Relaxed structures from a DFT study of N in place of O at the 180° domain wall on (11-20) in R3c LiNbO3

They can include metastable forms and reference structures, such as a clean host or a free molecule. Learned potentials proposed many of the starting structures, and made any amorphous part.

The defect with the wall at one place (Li44NNb44O131, charge -1), relaxed in r2SCAN+rVV10:
220
Lattice="9.2254 2.9541 0 -9.2254 5.9081 0 4.6119 1.4767 28.1051" pbc="T T T"
O -1.601 2.271 0.31
O 3.032 4.899 0.346
O -6.212 5.224 0.308
O -1.58 7.852 0.345
O 3.123 2.052 0.631
O -1.49 5.006 0.629
Nb 4.08 3.541 1.247
Nb -0.533 6.494 1.248
Nb -2.831 3.506 1.297
Li 0.168 3.566 1.331
Li 7.04 3.58 1.296
Nb -7.456 6.469 1.284
Li -4.45 6.521 1.336
Li 2.422 6.538 1.297
O 5.444 4.988 1.974
O 0.832 7.945 1.97
O 5.433 2.274 2.215
O 0.82 5.227 2.216
O 0.86 1.937 2.28
O -3.753 4.889 2.28
O -1.442 3.401 2.835
O -6.057 6.354 2.832
O 3.159 3.756 2.929
O -1.451 6.711 2.928
O 7.766 3.514 3.164
O 3.152 6.467 3.163
Nb -0.54 2.043 3.824
Nb 6.371 2.041 3.842
Li 2.465 2.075 3.81
Nb -5.156 5.001 3.817
Li -2.151 5.033 3.812
Nb 1.761 4.992 3.841
Li 0.128 7.941 3.847
Li 4.74 4.987 3.853
O 0.858 3.497 4.516
O -3.755 6.451 4.514
O 0.856 0.778 4.746
O -3.757 3.731 4.747
O 5.501 3.401 4.834
O 0.887 6.355 4.835
O 3.193 4.878 5.387
O -1.419 7.831 5.389
O -1.446 2.257 5.481
O -6.059 5.212 5.48
O 3.164 2.02 5.708
O -1.449 4.974 5.709
Nb -2.844 3.51 6.385
Nb 4.061 3.517 6.387
Li 7.048 3.508 6.371
Li 0.168 3.553 6.408
Nb -7.455 6.464 6.388
Li -4.449 6.506 6.402
Nb -0.544 6.469 6.379
Li 2.439 6.459 6.372
O 5.463 4.989 7.06
O 0.85 7.944 7.062
O 5.469 2.279 7.294
O 0.855 5.235 7.296
O 0.872 1.92 7.392
O -3.741 4.875 7.392
O -1.44 3.412 7.949
O -6.053 6.366 7.949
O 3.128 3.755 8.006
O -1.484 6.705 8.007
O 7.759 3.512 8.251
O 3.142 6.468 8.254
Nb -0.514 2.036 8.908
Li 2.478 2.101 8.883
Nb -5.125 4.989 8.908
Li -2.127 5.047 8.887
Li 4.72 5.053 8.922
Li 0.116 8.005 8.934
Nb 6.39 2.061 8.972
Nb 1.76 5.035 8.989
O 0.824 3.527 9.593
O -3.787 6.48 9.596
O 5.344 3.423 9.875
O 9.945 3.741 9.919
O 0.718 6.375 9.888
O 5.33 6.693 9.918
O 3.061 4.864 10.502
O 7.664 5.178 10.548
O -1.551 7.823 10.502
O 3.052 8.132 10.548
O 2.956 2.119 10.829
O -1.662 5.072 10.836
Li 8.275 3.545 11.51
Nb -2.6 3.575 11.463
Li 1.308 3.55 11.542
Nb 4.305 3.597 11.515
Nb -7.21 6.531 11.461
Li 3.664 6.494 11.504
Li -3.304 6.506 11.556
Nb -0.334 6.563 11.553
O 5.248 5.088 12.171
O 0.637 8.05 12.172
O 0.655 1.896 12.417
O -3.958 4.844 12.419
O 5.222 2.234 12.47
O 0.607 5.186 12.47
O 2.91 3.722 13.023
O -1.71 6.694 13.031
O -1.686 3.368 13.138
O -6.297 6.321 13.136
O 7.545 3.623 13.378
O 2.938 6.568 13.363
Li 3.628 2.105 14.042
Li -1.005 5.054 14.029
Nb 2.027 5.081 14.043
Nb 8.957 5.074 14.049
Li 1.346 8.037 14.046
Nb 4.341 8.023 14.049
Nb 6.607 2.164 14.08
Li 5.935 5.074 14.065
O 0.625 3.624 14.714
O -3.99 6.569 14.715
O 0.62 6.35 14.924
O 5.218 3.369 14.954
O 9.833 3.722 15.038
O 5.222 6.679 15.05
O 7.534 5.186 15.616
O 2.915 8.131 15.608
O 2.942 4.871 15.658
O -1.688 7.811 15.684
O 2.926 2.13 15.916
O -1.681 5.097 15.925
Li 1.365 3.565 16.629
Li 8.273 3.566 16.601
Li -3.251 6.532 16.598
Nb -0.249 6.513 16.601
Li 3.665 6.528 16.583
Nb 6.665 6.531 16.601
Nb 2.046 9.484 16.591
Nb 4.31 3.58 16.679
O 5.245 5.1 17.263
O 0.621 8.044 17.252
O 9.845 4.843 17.501
O 0.638 5.17 17.537
O 5.262 7.832 17.509
O 5.242 2.229 17.59
O 2.918 3.713 18.111
O -1.679 6.663 18.157
O 2.928 9.29 18.248
O 7.547 6.338 18.253
O 7.538 3.612 18.497
O 2.983 6.583 18.469
Li 1.356 8.042 19.136
Li 3.6 2.116 19.164
Li -0.97 5.048 19.172
Li 5.963 5.044 19.163
Nb 8.977 5.046 19.16
Nb 2.012 5.146 19.208
Nb -2.558 7.995 19.161
Nb 4.369 8.006 19.153
O 0.659 3.578 19.808
O -3.98 6.574 19.824
N 0.644 6.314 20.035
O 5.241 3.374 20.064
O 9.857 3.711 20.154
O 5.245 6.671 20.155
O 7.547 5.185 20.735
O 2.955 8.154 20.735
O 2.972 4.846 20.801
O -1.694 7.814 20.822
O 2.922 2.138 21.07
O -1.696 5.088 21.071
Nb -0.228 6.527 21.644
Li 1.355 3.563 21.719
Nb 4.354 3.562 21.711
Li 8.276 3.557 21.733
Li -3.243 6.518 21.734
Li 3.67 6.521 21.723
Nb 6.66 6.517 21.721
Nb 2.041 9.457 21.726
O 5.239 5.087 22.383
O 0.632 8.073 22.385
O 9.845 4.864 22.644
O 5.228 7.801 22.646
O 5.227 2.224 22.715
O 0.622 5.17 22.73
O 2.93 3.716 23.282
O -1.722 6.661 23.312
O 7.54 6.337 23.386
O 2.934 9.296 23.388
O 7.539 3.624 23.615
O 2.927 6.576 23.613
Nb 2.013 5.062 24.23
Li 3.664 2.123 24.275
Li 5.932 5.03 24.287
Li -0.95 5.083 24.252
Nb 8.945 5.071 24.276
Nb -2.568 8.002 24.26
Li 1.296 7.99 24.279
Nb 4.331 8.031 24.282
O 0.626 3.604 24.956
O -3.993 6.567 24.959
O 5.219 3.37 25.189
O 0.619 6.325 25.197
O 9.831 3.713 25.294
O 5.219 6.671 25.293
O 2.937 4.836 25.903
O 7.533 5.187 25.858
O -1.663 7.803 25.922
O 2.92 8.137 25.856
O 12.162 5.082 26.158
O 7.552 8.041 26.154
Li 1.348 3.551 26.809
Nb 4.298 3.605 26.83
Li 8.215 3.551 26.785
Nb 11.22 3.595 26.808
Li -3.269 6.506 26.818
Nb -0.303 6.543 26.85
Li 3.59 6.496 26.776
Nb 6.608 6.555 26.806
O 5.251 5.079 27.493
O 0.645 8.027 27.499
O 5.333 2.235 27.78
O 9.975 4.861 27.822
O 0.725 5.181 27.783
O 5.366 7.819 27.823

The defect with the wall at one place (Li44NNb44O131, charge -1), relaxed in r2SCAN+rVV10:
220
Lattice="9.2254 2.9541 0 -9.2254 5.9081 0 4.6119 1.4767 28.1051" pbc="T T T"
O -1.568 2.26 0.289
O 3.067 4.892 0.329
O -6.18 5.213 0.288
O -1.547 7.848 0.328
O 3.157 2.046 0.614
O -1.457 5.001 0.613
Nb -0.51 6.489 1.249
Nb -2.808 3.518 1.294
Nb 4.107 3.532 1.252
Li 0.193 3.571 1.324
Li 7.065 3.575 1.291
Nb -7.422 6.473 1.295
Li -4.415 6.525 1.328
Li 2.451 6.529 1.289
O 5.474 4.987 1.954
O 0.862 7.941 1.953
O 5.466 2.275 2.201
O 0.852 5.227 2.197
O 0.885 1.937 2.252
O -3.727 4.888 2.255
O -1.415 3.401 2.814
O -6.028 6.353 2.813
O 3.191 3.752 2.917
O -1.421 6.705 2.915
O 7.793 3.509 3.151
O 3.178 6.462 3.151
Nb -0.524 2.043 3.825
Li 2.495 2.079 3.811
Nb 6.393 2.052 3.847
Nb -5.138 4.996 3.825
Li -2.123 5.034 3.81
Nb 1.777 5.007 3.839
Li 4.763 4.987 3.838
Li 0.149 7.944 3.839
O 0.884 3.494 4.493
O -3.728 6.445 4.494
O 0.882 0.778 4.714
O -3.734 3.727 4.722
O 5.519 3.399 4.82
O 0.895 6.353 4.814
O 3.2 4.886 5.388
O -1.405 7.835 5.385
O -1.419 2.261 5.464
O -6.032 5.21 5.462
O 3.193 2.013 5.704
O -1.43 4.974 5.708
Nb 1.766 0.598 6.38
Nb -2.849 3.542 6.384
Nb 4.067 3.535 6.396
Li 7.09 3.537 6.388
Li 0.172 3.553 6.388
Li -4.45 6.501 6.383
Nb -0.534 6.478 6.396
Li 2.46 6.486 6.383
O 5.502 4.976 7.041
O 0.882 7.94 7.03
O 5.505 2.261 7.28
O 0.874 5.224 7.269
O 0.875 1.923 7.356
O -3.733 4.878 7.364
O -1.43 3.409 7.946
O -6.042 6.357 7.943
O 3.215 3.705 8.027
O -1.438 6.696 8.025
O 7.811 3.501 8.294
O 3.205 6.444 8.27
Nb 6.37 2.086 8.947
Nb -5.164 5.022 8.94
Li -2.162 5.03 8.944
Li 4.745 5.022 8.937
Li 0.147 8.031 8.903
Nb -0.537 2.094 8.96
Li 2.456 2.091 8.956
Nb 1.732 5.074 8.974
O 0.872 3.475 9.599
O -3.738 6.456 9.589
O 5.485 6.691 9.849
O 5.472 3.412 9.93
O 10.106 3.739 9.857
N 0.859 6.378 9.959
O 3.185 4.874 10.517
O -1.483 7.858 10.531
O 7.783 5.208 10.595
O 3.184 8.171 10.592
O 3.191 2.022 10.849
O -1.459 4.97 10.857
Nb -0.483 6.503 11.375
Nb 4.062 3.546 11.509
Nb 10.979 3.538 11.512
Li 0.155 3.553 11.505
Li 7.056 3.559 11.509
Li -4.47 6.503 11.496
Li 2.481 6.491 11.499
Nb 6.368 6.507 11.503
O 5.489 4.973 12.167
O 0.866 7.958 12.21
O 5.486 2.264 12.421
O 0.891 1.945 12.495
O -3.739 4.886 12.491
O 0.85 5.207 12.467
O -1.423 3.394 13.061
O -6.03 6.346 13.063
O 3.181 3.728 13.172
O -1.419 6.713 13.193
O 7.786 3.514 13.397
O 3.183 6.445 13.396
Li -2.117 4.993 14.046
Nb -2.77 7.866 14.002
Li 2.455 2.035 14.057
Nb 1.774 4.995 14.068
Li 4.825 5.02 14.064
Nb 8.691 5.006 14.053
Li 0.183 7.961 14.068
Nb 4.073 7.956 14.062
O 0.873 3.501 14.746
O -3.754 6.45 14.736
O 10.101 3.747 14.973
O 5.493 6.704 14.971
O 5.52 3.379 15.083
O 0.894 6.353 15.095
O 3.196 4.886 15.643
O 7.77 5.233 15.692
O -1.424 7.843 15.657
O 3.147 8.173 15.692
O 3.167 2.017 15.938
O -1.44 4.986 15.942
Nb 4.169 3.504 16.511
Li 7.122 3.568 16.546
Nb 11.014 3.54 16.644
Li 0.146 3.577 16.602
Li -4.471 6.522 16.599
Nb -0.5 6.479 16.596
Li 2.499 6.519 16.569
Nb 6.41 6.49 16.642
O 5.472 4.999 17.277
O 0.851 7.952 17.284
O 5.355 2.241 17.616
O 9.98 4.892 17.562
O 0.746 5.205 17.613
O 5.372 7.847 17.561
O 3.102 3.696 18.217
O 7.703 6.329 18.195
O -1.533 6.642 18.243
O 3.089 9.28 18.19
O 7.596 3.587 18.515
O 2.985 6.542 18.52
Nb 2.063 5.01 19.1
Nb -2.586 8.004 19.13
Li 3.697 2.067 19.159
Li -0.896 5.015 19.186
Li 5.931 5.021 19.217
Nb 8.931 5.08 19.198
Li 1.336 7.958 19.221
Nb 4.321 8.033 19.192
O 0.668 3.6 19.853
O -3.952 6.554 19.86
O 5.296 3.366 20.107
O 0.681 6.315 20.108
O 9.862 3.702 20.16
O 5.249 6.657 20.163
O 7.551 5.193 20.721
O 2.937 8.147 20.72
O 2.949 4.831 20.817
O -1.666 7.786 20.82
O 2.959 2.124 21.045
O -1.653 5.078 21.052
Li 1.368 3.62 21.73
Nb 4.347 3.606 21.723
Li 8.253 3.555 21.704
Li 3.63 6.511 21.695
Li -3.242 6.568 21.734
Nb -0.253 6.558 21.708
Nb 6.646 6.558 21.714
Nb 2.037 9.51 21.712
O 5.25 5.099 22.402
O 0.638 8.056 22.401
O 9.866 4.866 22.63
O 5.253 7.818 22.631
O 5.22 2.242 22.725
O 0.608 5.195 22.728
O 2.915 3.716 23.277
O -1.7 6.67 23.28
O 7.554 6.337 23.366
O 2.943 9.292 23.365
O 7.558 3.622 23.596
O 2.945 6.575 23.595
Li 3.674 2.131 24.256
Li 5.949 5.043 24.292
Li -0.939 5.086 24.252
Nb 2.037 5.078 24.259
Nb 8.954 5.081 24.275
Nb -2.57 8.026 24.257
Li 1.332 7.999 24.289
Nb 4.341 8.034 24.278
O 0.643 3.607 24.947
O -3.971 6.562 24.947
O 5.251 3.368 25.182
O 0.64 6.322 25.183
O 9.851 3.722 25.278
O 5.239 6.676 25.278
O 7.55 5.184 25.834
O 2.938 8.138 25.834
O 2.972 4.845 25.895
O -1.639 7.799 25.896
O 12.19 5.085 26.139
O 7.578 8.039 26.138
Li 1.375 3.544 26.808
Li 8.238 3.551 26.77
Nb 11.242 3.606 26.803
Li -3.239 6.498 26.808
Li 3.628 6.503 26.77
Nb 6.632 6.56 26.806
Nb 4.331 3.585 26.85
Nb -0.284 6.539 26.854
O 5.284 5.072 27.48
O 0.671 8.026 27.481
O 5.374 2.224 27.764
O 10.008 4.856 27.804
O 0.761 5.178 27.765
O 5.396 7.81 27.804

The defect with the wall at one place (Li44NNb44O131, charge -1), relaxed in r2SCAN+rVV10:
220
Lattice="9.2254 2.9541 0 -9.2254 5.9081 0 4.6119 1.4767 28.1051" pbc="T T T"
O -1.586 2.255 0.293
O 3.049 4.888 0.333
O -6.199 5.208 0.293
O -1.563 7.842 0.334
O 3.142 2.039 0.619
O -1.472 4.994 0.62
Nb -2.818 3.509 1.303
Nb 4.091 3.527 1.253
Li 0.188 3.567 1.335
Li 7.046 3.566 1.295
Nb -7.43 6.463 1.305
Li -4.424 6.522 1.334
Nb -0.519 6.481 1.251
Li 2.435 6.52 1.295
O 5.458 4.984 1.961
O 0.845 7.938 1.962
O 5.454 2.272 2.206
O 0.84 5.226 2.204
O 0.873 1.93 2.263
O -3.739 4.884 2.264
O -1.428 3.39 2.821
O -6.04 6.344 2.821
O 3.172 3.742 2.916
O -1.443 6.697 2.916
O 7.783 3.506 3.152
O 3.172 6.459 3.152
Nb -0.531 2.031 3.831
Li 2.476 2.07 3.815
Nb -5.141 4.984 3.829
Li -2.131 5.021 3.818
Nb 1.77 4.997 3.849
Li 4.749 4.984 3.849
Nb -2.838 7.947 3.847
Li 0.137 7.936 3.853
O 0.865 3.492 4.503
O -3.748 6.447 4.504
O 0.871 0.779 4.733
O -3.743 3.731 4.736
O 5.51 3.4 4.821
O 0.9 6.354 4.819
O 3.206 4.87 5.372
O -1.409 7.825 5.37
O -1.444 2.244 5.471
O -6.057 5.202 5.469
O 3.175 2.013 5.699
O -1.437 4.963 5.701
Nb -2.838 3.513 6.394
Nb 4.079 3.505 6.385
Li 7.057 3.486 6.378
Li 0.176 3.563 6.4
Li 2.441 6.449 6.372
Nb -7.449 6.467 6.39
Li -4.427 6.515 6.408
Nb -0.548 6.461 6.4
O 0.85 7.947 7.049
O 5.463 4.993 7.057
O 5.477 2.286 7.281
O 0.869 5.24 7.281
O 0.871 1.923 7.378
O -3.74 4.876 7.379
O -1.439 3.412 7.942
O -6.052 6.364 7.937
O 3.126 3.748 7.991
O -1.48 6.705 7.993
O 3.154 6.468 8.243
O 7.757 3.513 8.253
Nb -0.506 2.036 8.908
Li 2.495 2.098 8.882
Nb -5.12 4.992 8.911
Li -2.138 5.07 8.887
Li 0.089 8.004 8.918
Nb 6.356 2.114 9.013
Nb 1.786 5.025 8.98
Li 4.723 5.042 8.954
O 0.832 3.526 9.584
O -3.785 6.476 9.579
O 5.322 3.414 9.884
O 9.952 3.738 9.9
O 0.731 6.381 9.858
O 5.339 6.696 9.914
O 3.077 4.869 10.48
O 7.676 5.175 10.545
O -1.551 7.809 10.493
O 3.055 8.123 10.541
O 2.962 2.106 10.814
O -1.65 5.069 10.825
Nb -7.209 6.53 11.449
Li 8.273 3.526 11.511
Nb -2.593 3.57 11.458
Li -3.286 6.506 11.529
Nb -0.297 6.535 11.517
Li 3.673 6.494 11.498
Li 1.307 3.537 11.56
Nb 4.241 3.605 11.62
O 0.639 8.039 12.148
O 5.263 5.096 12.163
O 0.652 1.873 12.409
O -3.933 4.858 12.414
O 0.642 5.166 12.423
O 5.249 2.225 12.466
O 2.913 3.704 13.005
O -1.683 6.667 13.029
O -1.681 3.361 13.136
O -6.303 6.314 13.131
O 7.551 3.601 13.38
O 2.99 6.57 13.353
Li 5.966 5.081 14.049
Nb 8.96 5.065 14.047
Nb -2.587 8.018 14.045
Nb 4.348 8.014 14.036
Li 1.357 8.088 14.021
Li 3.578 2.082 14.053
Li -1.02 5.037 14.054
Nb 1.951 5.192 14.114
O 0.644 3.594 14.698
O -3.995 6.58 14.707
O 5.241 3.388 14.941
N 0.628 6.349 14.92
O 5.23 6.681 15.049
O 9.839 3.726 15.051
O 7.533 5.185 15.62
O 2.939 8.153 15.623
O 2.948 4.84 15.688
O -1.718 7.812 15.703
O 2.922 2.138 15.954
O -1.7 5.093 15.955
Li 1.347 3.578 16.604
Nb 4.342 3.572 16.59
Li 8.261 3.561 16.607
Li -3.263 6.532 16.61
Nb -0.247 6.534 16.555
Li 3.657 6.521 16.604
Nb 6.651 6.523 16.607
Nb 2.033 9.465 16.611
O 5.222 5.096 17.266
O 0.61 8.079 17.275
O 9.845 4.879 17.524
O 5.225 7.816 17.525
O 5.219 2.241 17.601
O 0.612 5.187 17.616
O 2.924 3.716 18.174
O -1.725 6.663 18.2
O 7.523 6.335 18.267
O 2.915 9.293 18.271
O 7.53 3.629 18.505
O 2.919 6.579 18.503
Li -0.969 5.06 19.143
Nb 2.024 5.053 19.136
Li 3.643 2.103 19.159
Li 5.938 5.051 19.161
Nb 8.956 5.058 19.16
Nb -2.574 8.002 19.155
Li 1.313 8.01 19.156
Nb 4.341 8.016 19.166
O 0.603 3.622 19.838
O -4.017 6.583 19.841
O 5.21 3.395 20.072
O 0.608 6.352 20.078
O 9.827 3.717 20.166
O 5.215 6.673 20.165
O 7.521 5.195 20.743
O 2.908 8.145 20.743
O 2.902 4.859 20.809
O -1.703 7.822 20.824
O 2.908 2.14 21.058
O -1.702 5.098 21.057
Li 1.332 3.589 21.72
Nb 4.328 3.592 21.712
Li 8.246 3.578 21.715
Li -3.285 6.543 21.728
Nb -0.28 6.542 21.717
Li 3.63 6.524 21.711
Nb 6.644 6.534 21.717
Nb 2.029 9.485 21.718
O 5.215 5.105 22.392
O 0.605 8.056 22.397
O 9.83 4.863 22.639
O 5.218 7.819 22.64
O 5.203 2.245 22.712
O 0.591 5.194 22.713
O 2.892 3.723 23.276
O -1.719 6.676 23.277
O 7.531 6.346 23.38
O 2.918 9.299 23.38
O 7.528 3.627 23.606
O 2.916 6.58 23.606
Li 3.647 2.133 24.261
Li 5.92 5.042 24.287
Li -0.966 5.086 24.263
Nb 2.024 5.072 24.269
Nb 8.937 5.077 24.279
Nb -2.591 8.027 24.267
Li 1.308 7.995 24.291
Nb 4.324 8.031 24.279
O 0.624 3.611 24.95
O -3.989 6.566 24.949
O 5.225 3.366 25.183
O 0.612 6.318 25.182
O 9.832 3.72 25.286
O 5.219 6.674 25.286
O 7.53 5.179 25.845
O 2.917 8.134 25.845
O 2.956 4.843 25.9
O -1.657 7.797 25.898
O 12.171 5.084 26.146
O 7.557 8.037 26.146
Li 1.356 3.538 26.813
Li 8.228 3.545 26.775
Nb 11.227 3.6 26.808
Li -3.256 6.492 26.812
Li 3.615 6.499 26.775
Nb 6.615 6.552 26.807
Nb 4.318 3.575 26.86
Nb -0.297 6.53 26.859
O 5.264 5.068 27.486
O 0.651 8.022 27.485
O 5.36 2.221 27.772
O 9.991 4.854 27.811
O 0.747 5.176 27.772
O 5.377 7.809 27.811

The defect with the wall at one place (Li44NNb44O131, charge -1), relaxed in r2SCAN+rVV10:
220
Lattice="9.2254 2.9541 0 -9.2254 5.9081 0 4.6119 1.4767 28.1051" pbc="T T T"
O -1.585 2.252 0.291
O 3.042 4.89 0.336
O -6.197 5.206 0.291
O -1.57 7.844 0.337
O 3.143 2.041 0.62
O -1.469 4.995 0.621
Nb 4.087 3.536 1.246
Nb -0.524 6.489 1.245
Nb -2.815 3.51 1.307
Li 0.182 3.567 1.334
Li 7.044 3.57 1.295
Nb -7.427 6.464 1.308
Li -4.43 6.521 1.334
Li 2.433 6.524 1.295
O 5.461 4.981 1.96
O 0.849 7.934 1.961
O 5.449 2.268 2.209
O 0.836 5.222 2.208
O 0.878 1.931 2.256
O -3.734 4.885 2.257
O -1.423 3.385 2.817
O -6.035 6.34 2.816
O 3.18 3.744 2.925
O -1.434 6.698 2.925
O 7.784 3.496 3.155
O 3.172 6.45 3.155
Nb -0.526 2.024 3.831
Li 2.489 2.066 3.819
Nb -5.138 4.978 3.831
Li -2.12 5.019 3.82
Nb 1.769 4.991 3.839
Li 4.761 4.976 3.845
Nb -2.842 7.943 3.837
Li 0.15 7.93 3.847
O 0.875 3.484 4.5
O -3.738 6.439 4.501
O 0.881 0.766 4.723
O -3.733 3.719 4.724
O 5.513 3.388 4.833
O 0.903 6.341 4.831
O 3.204 4.866 5.394
O -1.411 7.822 5.393
O -1.431 2.24 5.461
O -6.043 5.196 5.459
O 3.193 2.009 5.708
O -1.42 4.961 5.707
Nb 1.77 0.575 6.395
Nb -2.844 3.527 6.395
Li 0.155 3.539 6.395
Nb 4.08 3.517 6.388
Li 7.07 3.514 6.38
Li -4.451 6.494 6.401
Nb -0.542 6.474 6.394
Li 2.457 6.474 6.375
O 0.878 7.926 7.048
O 5.489 4.972 7.054
O 5.498 2.256 7.293
O 0.888 5.207 7.29
O 0.886 1.924 7.353
O -3.724 4.876 7.355
O -1.413 3.386 7.923
O -6.026 6.339 7.921
O 3.176 3.712 8.03
O -1.432 6.665 8.028
O 7.8 3.484 8.258
O 3.187 6.44 8.255
Nb -0.538 2.031 8.939
Li 2.475 2.029 8.941
Nb -5.149 4.986 8.94
Li -2.159 4.992 8.932
Nb 1.78 4.994 8.947
Nb 6.373 2.061 8.97
Li 4.779 5.013 8.982
Li 0.16 7.982 8.954
O 0.854 3.505 9.597
O -3.757 6.451 9.596
O 10.1 3.76 9.825
O 5.485 6.709 9.835
O 5.493 3.392 9.938
O 0.874 6.355 9.92
O 3.178 4.883 10.489
O -1.432 7.83 10.493
O 7.747 5.217 10.555
O 3.136 8.169 10.553
O 3.16 2.018 10.811
O -1.453 4.977 10.804
Li 7.052 3.549 11.451
Li 0.156 3.583 11.473
Nb 11.019 3.552 11.514
Nb -0.496 6.457 11.472
Li 2.481 6.503 11.455
Nb 6.404 6.495 11.523
Li -4.468 6.562 11.458
Nb 4.042 3.532 11.558
O 5.442 5.004 12.136
O 0.839 7.958 12.121
O 0.72 1.931 12.419
O -3.861 4.912 12.417
O 0.759 5.213 12.417
O 5.358 2.269 12.463
O -1.555 3.383 13.063
O 3.039 3.68 13.105
O -6.177 6.331 13.07
O -1.551 6.648 13.098
O 7.568 3.59 13.401
O 3.013 6.556 13.369
Nb -2.603 7.995 14.018
Li 3.621 2.057 14.093
Li -0.999 5.013 14.094
Li 5.924 5.017 14.094
Nb 8.925 5.069 14.071
Nb 1.92 5.182 14.099
Nb 4.314 8.01 14.052
Li 1.344 8.05 14.062
O 0.65 3.586 14.711
O -3.973 6.563 14.711
O 5.271 3.363 14.98
O 9.856 3.718 15.036
N 0.658 6.342 14.961
O 5.245 6.668 15.034
O 7.535 5.195 15.601
O 2.945 8.163 15.603
O 2.951 4.821 15.704
O -1.716 7.796 15.715
O 2.936 2.128 15.961
O -1.687 5.086 15.962
Li 8.23 3.549 16.602
Li 1.349 3.606 16.609
Nb 4.332 3.593 16.595
Li 3.628 6.509 16.6
Nb 6.637 6.541 16.611
Li -3.264 6.565 16.609
Nb -0.263 6.558 16.571
Nb 2.022 9.482 16.615
O 5.227 5.104 17.276
O 0.609 8.09 17.289
O 9.848 4.884 17.517
O 5.227 7.819 17.518
O 5.205 2.248 17.624
O 0.599 5.198 17.638
O 2.914 3.712 18.188
O -1.736 6.658 18.214
O 7.524 6.331 18.262
O 2.914 9.288 18.265
O 7.531 3.628 18.506
O 2.919 6.579 18.504
Li -0.965 5.06 19.142
Nb 2.016 5.056 19.137
Li 3.647 2.104 19.154
Li 5.94 5.052 19.164
Nb 8.954 5.058 19.16
Nb -2.585 8.006 19.153
Li 1.317 8.011 19.161
Nb 4.339 8.016 19.167
O 0.596 3.62 19.843
O -4.024 6.579 19.847
O 5.209 3.402 20.081
O 0.607 6.358 20.086
O 9.827 3.718 20.163
O 5.215 6.674 20.163
O 7.52 5.196 20.741
O 2.907 8.146 20.741
O 2.894 4.86 20.816
O -1.713 7.822 20.828
O 2.907 2.139 21.058
O -1.704 5.097 21.058
Li 1.329 3.596 21.722
Nb 4.322 3.598 21.715
Li 8.239 3.576 21.715
Nb -0.287 6.548 21.718
Li 3.622 6.524 21.711
Nb 6.642 6.535 21.717
Li -3.287 6.55 21.73
Nb 2.027 9.487 21.718
O 5.211 5.11 22.394
O 0.601 8.062 22.398
O 9.83 4.865 22.64
O 5.217 7.821 22.64
O 5.197 2.249 22.716
O 0.585 5.199 22.717
O 2.886 3.724 23.278
O -1.727 6.677 23.279
O 7.529 6.346 23.381
O 2.916 9.3 23.381
O 7.526 3.629 23.608
O 2.914 6.583 23.607
Li 3.646 2.137 24.26
Li 5.913 5.041 24.286
Li -0.967 5.09 24.262
Nb 2.02 5.075 24.271
Nb 8.934 5.081 24.276
Nb -2.594 8.029 24.269
Li 1.302 7.994 24.289
Nb 4.321 8.035 24.276
O 0.621 3.611 24.952
O -3.992 6.565 24.951
O 5.223 3.367 25.183
O 0.61 6.32 25.183
O 9.83 3.722 25.288
O 5.217 6.675 25.288
O 7.529 5.179 25.849
O 2.917 8.133 25.849
O 2.954 4.842 25.899
O -1.659 7.796 25.898
O 12.169 5.082 26.147
O 7.556 8.036 26.147
Li 1.36 3.54 26.814
Li 8.224 3.541 26.774
Nb 11.222 3.599 26.802
Li -3.253 6.494 26.813
Li 3.611 6.495 26.774
Nb 6.609 6.552 26.801
Nb 4.318 3.573 26.863
Nb -0.296 6.528 26.863
O 5.262 5.069 27.486
O 0.649 8.023 27.486
O 5.363 2.221 27.771
O 9.989 4.856 27.816
O 0.75 5.175 27.771
O 5.376 7.81 27.815
